Relaxed structures: amorphous Hf62Si25Zr13 oxynitride with 47% N

A learned potential made each cell by melting and quenching, and DFT then relaxed it at 0 K.

A cell of the glass, with its volume free (Hf23N28O32Si9Zr5), relaxed in r2SCAN+rVV10:
97
Lattice="10.6494 0 0 0 10.6494 0 0 0 10.6494" pbc="T T T"
O 0.894 6.067 0.535
N 3.729 8.792 0.541
Si 5.475 2 0.585
N 5.318 3.764 0.799
O 0.887 8.599 0.78
N 9.829 0.878 0.928
Hf 9.884 7.314 0.941
O 1.757 0.496 0.963
O 6.786 6.031 1.108
Hf 5.464 7.803 1.287
N 6.534 9.525 1.293
Hf 2.466 7.275 1.365
Hf 3.705 10.643 1.497
O 2.267 3.45 1.613
Zr 8.489 9.962 1.681
N 7.774 3.303 1.808
Si 6.535 4.503 1.836
O 5.364 1.209 2.065
Zr 0.419 4.686 2.089
N 9.384 5.707 2.287
O 4.136 7.028 2.586
Hf 0.507 0.923 2.66
N 9.276 8.354 2.773
Si 8.513 2.527 3.11
N 10.249 2.704 3.094
Si 2.714 2.996 3.144
N 1.429 6.528 3.057
O 8.001 0.919 3.21
N 2.485 1.341 3.23
N 6.235 5.153 3.428
Hf 7.86 6.713 3.363
N 4.22 9.701 3.369
O 4.223 3.411 3.47
Hf 6.082 10.504 3.635
N 1.64 4.029 4.015
N 6.572 8.398 4.213
N 0.607 10.181 4.186
Hf 0.313 8.097 4.313
Si 4.918 4.578 4.369
Si 2.068 5.644 4.405
Zr 4.389 7.752 4.53
O 8.418 3.339 4.551
Hf 2.691 10.412 4.617
N 3.694 5.673 4.943
Hf 10.549 3.544 5.111
N 2.436 8.337 5.073
O 5.506 0.964 5.205
O 8.277 6.27 5.201
O 0.937 6.014 5.545
N 5.419 3.863 5.835
O 0.483 2.013 6.112
Hf 7.633 4.217 6.212
O 8.998 0.52 6.271
Hf 7.009 7.584 6.313
N 10.477 8.408 6.319
Si 5.541 2.175 6.353
O 2.382 0.257 6.466
O 5.069 7.712 6.517
Hf 0.201 10.512 6.481
O 9.573 4.036 6.862
Hf 1.803 7.525 6.946
N 7.115 2.398 6.967
O 7.006 5.77 7.304
N 4.235 2.143 7.444
Hf 3.902 4.228 7.414
Si 8.145 1.199 7.472
O 1.803 4.085 7.554
O 3.103 6.261 8.005
Hf 0.286 2.835 8.125
N 7.674 8.129 8.121
O 7.289 0.091 8.196
Hf 3.354 0.39 8.291
N 2.407 8.966 8.315
O 0.521 6.669 8.388
Hf 9.65 8.075 8.394
O 10.303 9.975 8.369
O 9.171 1.829 8.642
O 4.937 9.758 8.82
N 1.463 1.213 8.928
O 5.27 4.942 8.947
Hf 3.944 7.964 9.136
Zr 7.237 5.994 9.317
Hf 1.618 5.338 9.39
O 3.215 3.818 9.594
Hf 6.871 9.501 9.576
O 7.911 4.168 9.694
O 9.087 6.588 9.873
O 5.934 7.6 9.941
N 0.417 3.635 10.05
Si 4.41 4.71 10.334
Zr 0.275 10.291 10.277
N 4.052 1.339 10.507
O 6.882 1.494 10.526
Hf 2.141 2.296 10.535
N 9.038 9.091 10.488
Hf 8.597 2.594 10.57
N 3.519 6.135 10.643

A cell of the glass, with its volume free (Hf24N30O33Si10Zr5), relaxed in r2SCAN+rVV10:
102
Lattice="10.8174 0 0 0 10.8174 0 0 0 10.8174" pbc="T T T"
O 2.907 9.939 0.049
Hf 5.957 0.283 0.113
N 4.82 4.321 0.061
O 4.482 6.867 0.058
Hf 8.537 8.522 0.264
Si 3.651 5.481 0.521
N 0.357 3.983 0.889
Hf 9.262 4.885 0.922
O 9.286 6.782 0.997
O 9.831 10.008 0.953
O 0.906 1.178 1.058
Hf 6.328 3.39 1.371
O 3.644 1.059 1.554
N 6.437 1.431 1.709
Si 0.807 2.66 1.759
O 2.689 8.076 1.827
O 5.307 9.611 1.764
N 3.163 5.529 2.116
O 7.592 8.538 2.065
Hf 3.256 9.91 2.196
N 7.942 4.194 2.563
Hf 10.389 0.042 2.666
Si 6.139 8.488 2.777
Si 3.79 1.951 2.889
N 2.257 2.942 2.921
N 4.834 3.341 2.979
N 10.617 2.289 3.156
Si 3.444 4.339 3.202
N 5.602 6.936 3.234
N 8.606 0.369 3.516
Hf 6.617 0.542 3.519
Hf 3.421 7.062 3.57
N 10.392 9.136 3.704
O 1.709 10.384 3.693
Hf 7.215 5.664 3.939
O 3.875 9.083 3.964
Hf 8.735 2.701 4.203
Si 0.997 2.898 4.184
N 6.472 9.409 4.239
N 4.095 1.174 4.362
N 8.665 6.98 4.382
O 1.419 7.351 4.441
Si 0.998 8.962 4.51
Hf 8.566 8.994 4.523
O 0.768 4.472 4.62
N 3.465 4.982 4.77
N 6.969 1.917 5.026
Hf 10.263 6.018 5.152
N 8.902 4.46 5.342
Hf 5.149 2.834 5.371
N 6.176 4.67 5.481
N 1.447 2.169 5.608
Hf 2.469 0.372 5.698
O 3.751 7.506 5.761
Hf 5.207 8.972 5.813
O 9.535 1.767 5.868
N 1.313 9.418 6.133
Zr 2.174 4.226 6.33
O 8.896 9.205 6.486
Zr 4.876 5.89 6.569
N 6.254 7.449 6.692
O 4.067 10.538 6.728
Zr 7.88 1.083 6.988
O 3.808 3.196 6.969
Hf 7.676 4.582 7.019
N 0.082 6.723 6.987
Hf 2.149 7.578 7.132
O 5.756 1.834 7.327
Hf 0.081 1.965 7.413
N 6.454 10.173 7.39
O 2.888 5.698 7.464
O 1.779 0.774 7.719
O 0.687 3.89 7.69
Si 5.133 0.341 7.837
O 8.408 6.219 7.873
Zr 10.674 9.479 7.923
Hf 7.513 8.449 7.987
N 9.54 0.418 8.123
N 8.254 2.923 8.102
N 5.744 4.832 8.229
Si 9.932 6.634 8.436
O 3.723 8.133 8.419
O 1.278 8.048 8.897
Hf 4.651 3.045 9.008
N 9.46 8.194 9.046
N 4.423 0.768 9.31
O 0.346 2.124 9.493
O 10.326 5.497 9.557
O 2.749 2.895 9.695
Si 7.857 3.073 9.741
O 0.577 10.37 9.684
Hf 2.169 0.825 9.81
Hf 1.05 4.159 9.767
Hf 6.096 5.866 9.915
O 6.948 7.715 9.869
O 6.386 2.332 10.064
Hf 9.686 0.601 10.219
Zr 2.828 8.04 10.185
O 2.359 5.684 10.327
N 7.69 10.42 10.265
N 7.595 4.581 10.538
O 8.889 2.401 10.814

A cell of the glass, with its volume free (Hf23N28O32Si9Zr5), relaxed in r2SCAN+rVV10:
97
Lattice="10.761 0 0 0 10.761 0 0 0 10.761" pbc="T T T"
Hf 3.063 5.787 0
N 5.533 7.979 0.072
Hf 3.609 1.064 0.172
Zr 0.381 1.426 0.185
Si 5.696 3.814 0.205
N 9.078 1.748 0.349
N 10.601 7.459 0.266
O 7.47 9.91 0.563
N 7.304 3.749 0.717
N 4.783 5.049 1.1
Zr 9.053 8.616 1.111
O 1.49 5.383 1.161
Hf 10.226 5.545 1.158
O 2.535 7.807 1.318
O 0.222 10.06 1.256
O 2.139 1.528 1.5
N 8.167 6.722 1.506
Si 8.378 2.711 1.614
Hf 4.366 8.788 1.842
N 4.593 0.086 1.919
N 9.676 3.731 2.11
Hf 6.655 10.587 2.407
N 7.567 1.801 2.748
Si 4.503 4.727 2.767
N 6.069 8.609 2.892
O 4.513 3.135 3.036
Zr 1.804 6.963 3.053
N 8.824 9.196 3.056
Hf 3.215 1.514 3.285
N 10.534 6.015 3.315
Hf 7.15 6.904 3.291
Hf 10.756 10.108 3.301
O 3.143 5.404 3.5
Si 9.716 4.466 3.646
O 5.705 5.441 3.632
O 3.381 8.379 3.699
N 1.629 0.358 4.048
O 8.182 4.897 4.051
Si 8.128 1.428 4.281
O 2.14 2.867 4.309
N 0.853 8.439 4.28
O 6.955 0.189 4.425
N 9.661 0.695 4.499
O 10.423 3.585 4.789
O 4.067 0.7 4.992
Zr 6.553 4.015 5.127
N 7.988 7.395 5.053
Hf 8.118 9.465 5.117
Hf 2.563 9.58 5.118
Hf 10.169 7.078 5.203
Hf 0.557 1.836 5.344
Zr 2.523 4.481 5.488
N 7.827 2.452 5.58
O 1.163 6.134 5.772
N 4.592 3.386 6.082
O 9.815 8.945 6.088
Si 4.503 1.669 6.287
O 6.549 9.026 6.53
O 1.095 0.032 6.594
N 6.67 5.164 6.675
O 1.532 3.287 6.773
O 3.435 5.822 6.775
O 5.812 0.931 6.883
Si 8.442 1.805 7.021
Hf 7.265 7.031 7.013
O 9.244 6.526 7.133
N 3.085 8.934 7.127
N 8.201 0.086 7.23
O 10.093 1.733 7.16
O 3.419 1.373 7.424
Si 6.572 10.404 7.479
Hf 1.946 7.115 7.584
Hf 10.182 10.208 7.593
Hf 4.899 4.901 7.798
O 7.824 2.646 8.245
O 5.478 6.928 8.176
Hf 2.239 0.174 8.332
N 0.434 8.422 8.401
O 0.742 5.624 8.592
Hf 1.568 3.642 8.742
Hf 4.321 8.553 8.817
Hf 9.92 6.887 8.997
N 5.97 9.968 8.975
N 3.318 4.491 9.272
O 0.296 10.679 9.448
N 2.755 7.359 9.479
N 7.97 7.892 9.532
N 2.059 1.796 9.647
O 6.061 4.693 9.571
Hf 8.674 3.318 9.843
O 10.738 3.379 10.008
N 3.143 10.011 10.006
O 8.962 5.368 10.084
Si 6.739 9.02 10.114
Hf 1.342 8.751 10.398
Hf 6.983 6.305 10.642
O 5.019 2.401 10.652

A cell of the glass, with its volume free (Hf24N30O33Si10Zr5), relaxed in r2SCAN+rVV10:
102
Lattice="10.937 0 0 0 10.937 0 0 0 10.937" pbc="T T T"
N 1.731 5.098 0.218
N 6.817 6.586 0.22
Hf 10.509 9.3 0.173
Hf 0.288 1.424 0.329
O 4.32 4.801 0.579
O 5.924 10.698 0.585
N 6.997 3.877 0.777
N 3.709 7.864 0.813
Hf 6.673 8.641 0.757
Hf 6.185 1.856 0.954
N 9.803 2.791 1.035
N 1.051 8.309 1.203
Si 2.891 4.574 1.333
O 9.179 6.193 1.495
N 3.004 10.467 1.456
O 10.197 10.875 1.573
Si 2.536 8.875 1.848
Hf 7.24 5.602 2.042
O 1.09 1.384 2.346
O 2.678 3.25 2.277
Si 4.12 7.074 2.281
Si 8.917 2.551 2.415
N 7.607 1.511 2.548
O 7.545 8.733 2.498
O 3.226 5.695 2.578
O 5.636 6.753 2.68
O 5.183 1.522 2.866
O 0.792 5.06 2.939
Si 10.71 0.572 3.013
Zr 3.202 0.969 2.98
O 8.445 4.037 3.109
N 3.18 8.109 3.324
Hf 9.945 5.931 3.401
Hf 0.975 3.199 3.613
N 10.025 2.004 3.656
Si 6.523 0.991 3.754
O 8.081 6.474 3.923
O 0.224 10.406 4.026
Hf 2.05 6.34 4.237
N 0.246 7.249 4.296
O 3.834 10.667 4.265
Zr 7.407 8.417 4.473
O 2.182 1.999 4.649
N 6.7 10.451 4.565
O 10.209 4.366 4.964
O 6.735 1.978 5.136
Hf 8.495 3.149 5.063
Hf 3.985 8.964 5.244
Hf 0.103 8.929 5.338
N 1.765 4.682 5.541
O 5.809 7.966 5.697
N 8.958 9.182 5.781
O 2.058 9.403 5.792
O 3.203 7.002 5.863
N 7.474 4.314 6.237
Zr 7.751 0.093 6.319
O 9.134 1.681 6.336
N 4.3 4.083 6.308
Si 0.226 4.689 6.326
Hf 2.552 2.79 6.512
O 4.193 1.528 6.649
Zr 5.875 3.144 6.941
N 10.314 6 7.066
N 4.259 9.685 7.234
O 1.351 0.739 7.326
N 0.429 3.335 7.322
Hf 3.424 5.618 7.33
N 0.336 8.582 7.433
O 7.141 9.536 7.615
Si 4.613 0.346 7.687
Hf 8.408 5.34 7.745
Hf 10.51 1.406 7.835
Hf 2.111 9.859 7.774
O 6.209 0.889 7.863
Hf 5.81 7.995 7.947
Hf 9.151 8.816 7.894
Si 0.326 6.995 8.136
N 9.079 10.85 8.293
N 7.837 7.146 8.372
N 2.971 3.406 8.616
N 1.667 6.046 8.579
N 4.861 6.25 8.589
O 6.794 3.941 8.81
N 3.605 0.526 9.1
Hf 1.136 4.071 9.402
O 2.58 8.816 9.483
Zr 7.268 10.608 9.517
O 10.459 2.411 9.588
N 9.35 4.965 9.558
Si 3.35 2.142 9.717
N 10.684 7.617 9.727
N 5.695 9.081 9.711
O 0.383 10.748 10.053
Hf 5.709 5.122 10.161
O 7.545 1.511 10.37
Hf 8.547 3.301 10.416
Hf 8.845 6.73 10.422
O 1.959 2.279 10.616
Hf 1.894 7.104 10.565
N 8.416 9.025 10.641
Hf 3.997 9.893 10.556
O 4.604 2.317 10.734

A cell of the glass, with its volume free (Hf23N28O32Si9Zr5), relaxed in r2SCAN+rVV10:
97
Lattice="10.625 0 0 0 10.625 0 0 0 10.625" pbc="T T T"
N 3.349 6.71 0.139
N 9.948 6.471 0.309
Hf 3.666 4.633 0.443
O 5.906 10.022 0.589
Hf 9.079 1.101 0.699
Zr 4.283 8.307 0.696
Hf 6.737 5.986 0.926
Hf 1.301 6.67 0.989
N 3.996 1.174 1.073
Hf 9.337 4.439 1.062
Hf 9.277 8.299 1.149
O 5.49 4.387 1.325
O 2.212 8.748 1.256
N 2.12 3.005 1.391
Si 5.127 0.256 1.866
O 8.493 2.593 1.99
N 7.718 7.525 2.063
O 8.644 10.181 2.111
N 2.724 5.502 2.247
O 0.263 4.869 2.296
O 7.821 4.944 2.316
N 5.252 7.1 2.341
Si 1.689 4.179 2.563
N 0.282 7.794 2.676
N 6.336 1.011 2.796
Hf 2.702 1.507 2.767
N 4.002 9.997 2.886
Zr 6.814 3.273 2.962
Si 3.978 6.249 3.136
O 1.176 0.184 3.323
Si 6.621 7.687 3.337
Hf 2.113 8.893 3.332
Si 7.565 10.567 3.289
O 4.659 4.992 3.942
O 1.915 3.409 3.993
N 6.673 9.304 4.046
N 4.124 1.925 4.156
N 3.297 7.383 4.206
O 8.579 0.809 4.272
Si 10.401 7.501 4.306
Hf 4.879 0.083 4.749
O 9.022 8.287 4.713
O 6.77 6.784 4.79
N 7.448 3.436 4.869
Hf 10.349 10.498 4.85
O 10.447 6.02 4.985
N 0.84 8.699 5.129
Hf 3.702 3.681 5.16
O 0.606 1.331 5.716
Hf 4.169 6.771 5.926
O 6.175 0.647 6.14
Hf 7.777 1.741 6.139
O 2.51 5.183 6.091
Hf 7.491 8.528 6.077
Hf 7.152 5.005 6.241
O 5.326 8.55 6.166
O 3.389 0.012 6.324
N 5.132 4.912 6.437
O 8.665 10.255 6.412
Hf 0.539 4.818 6.471
O 3.594 2.607 6.928
Hf 1.897 1.323 7.233
Hf 0.983 8.278 7.167
O 9.174 4.662 7.433
N 3.1 7.793 7.365
N 6.892 3.191 7.557
N 7.344 6.906 7.601
O 9.203 1.673 7.654
O 9.599 8.331 7.72
Zr 4.347 9.482 7.712
O 1.079 3.165 7.806
N 0.637 6.259 7.77
N 0.812 10.209 7.947
Hf 4.954 3.61 8.012
Hf 9.384 10.317 8.415
N 6.458 9.424 8.489
Hf 8.483 3.269 8.828
Hf 2.565 6.309 8.85
Zr 9.393 6.469 8.854
O 4.282 5.239 9.007
Si 6.913 7.851 8.967
O 5.076 0.892 9.128
N 2.297 1.158 9.408
O 1.296 7.882 9.555
O 3.675 9.363 9.649
Si 6.396 0.026 9.691
N 7.78 0.959 9.811
O 3.967 3.032 9.794
Hf 1.258 3.024 9.921
O 8.285 8.13 9.87
Zr 1.532 9.837 10.028
Si 3.814 1.441 10.078
N 7.975 4.902 10.08
O 5.888 7.304 10.123
N 1.615 4.963 10.181
N 9.95 2.808 10.409
N 10.196 10.144 10.536

A cell of the glass, with its volume free (Hf23N28O32Si9Zr5), relaxed in r2SCAN+rVV10:
97
Lattice="10.7753 0 0 0 10.7753 0 0 0 10.7753" pbc="T T T"
O 9.645 10.338 0.323
Si 6.482 1.18 0.42
O 5.038 1.974 0.713
N 2.259 1.128 0.836
Si 6.873 8.61 0.808
Si 2.964 7.469 0.856
Hf 10.256 8.405 0.9
N 6.357 10.331 0.89
N 7.845 2.019 0.951
Si 5.404 6.059 1.007
Hf 4.007 10.685 1.41
O 5.98 4.612 1.542
N 3.757 6.054 1.461
O 1.387 7.393 1.467
O 3.47 8.843 1.614
Hf 9.281 3.321 1.733
N 0.625 4.121 1.669
N 6.376 7.237 1.682
O 8.279 8.859 1.657
Hf 8.567 0.195 1.94
Hf 1.533 2.321 2.344
N 10.136 1.627 2.564
N 9.737 6.838 2.615
Hf 0.782 5.905 2.666
O 10.211 9.766 2.931
Zr 7.624 6.065 3.091
O 4.619 0.405 3.289
N 3.192 3.114 3.268
Hf 3.849 5.021 3.296
O 7.321 0.454 3.492
N 8.526 4.142 3.455
O 1.615 1.056 3.992
O 5.624 5.582 4.118
N 2.252 5.995 4.123
Hf 9.583 8.249 4.184
Si 5.93 0.35 4.29
Hf 10.469 0.588 4.29
N 7.862 7.139 4.777
Hf 3.383 1.777 4.882
Si 8.813 3.615 5.057
O 5.547 1.665 5.235
O 9.534 2.117 5.288
O 0.55 8.293 5.253
N 5.785 9.765 5.343
N 8.837 9.806 5.331
O 9.944 4.658 5.694
O 3.283 10.701 5.868
O 7.439 3.869 5.959
Hf 6.067 5.438 6.051
Hf 2.295 6.831 6.056
Hf 7.234 8.583 6.152
O 0.436 0.102 6.325
N 2.378 2.77 6.373
O 4.939 3.817 6.452
Si 0.624 9.243 6.629
Si 4.64 10.198 6.552
N 4.059 6.148 6.897
Hf 9.045 0.087 7.109
Si 10.452 4.963 7.195
N 1.245 5.613 7.248
O 8.061 1.793 7.42
Hf 6.154 2.433 7.358
N 1.856 8.438 7.43
O 5.206 0.656 7.545
N 6.824 6.793 7.495
Hf 3.183 4.193 7.584
O 10.114 8.972 7.623
Hf 1.031 1.981 7.667
N 4.669 9.039 7.816
O 7.542 9.808 7.775
O 9.562 6.096 8.001
O 10.298 3.579 8.116
Zr 4.884 7.16 8.589
O 10.104 0.942 8.666
N 1.977 0.569 8.779
O 7.311 4.03 8.828
Hf 0.358 7.42 8.808
N 4.607 3.26 8.935
N 1.96 3.243 9.11
Hf 2.795 9.401 9.092
Hf 7.854 6.376 9.229
Hf 6.029 10.138 9.183
Zr 8.7 2.463 9.41
N 6.734 1.447 9.522
Hf 3.374 1.736 9.826
N 6.728 8.244 9.91
N 3.394 7.54 9.982
O 5.799 5.791 10.137
O 0.92 6.049 10.093
O 9.401 7.464 10.144
N 4.198 10.584 10.105
N 0.946 9.059 10.172
Hf 0.543 0.38 10.345
Zr 5.948 3.651 10.346
Zr 0.511 4.181 10.271
O 9.09 4.403 10.62
O 10.403 2.265 10.696
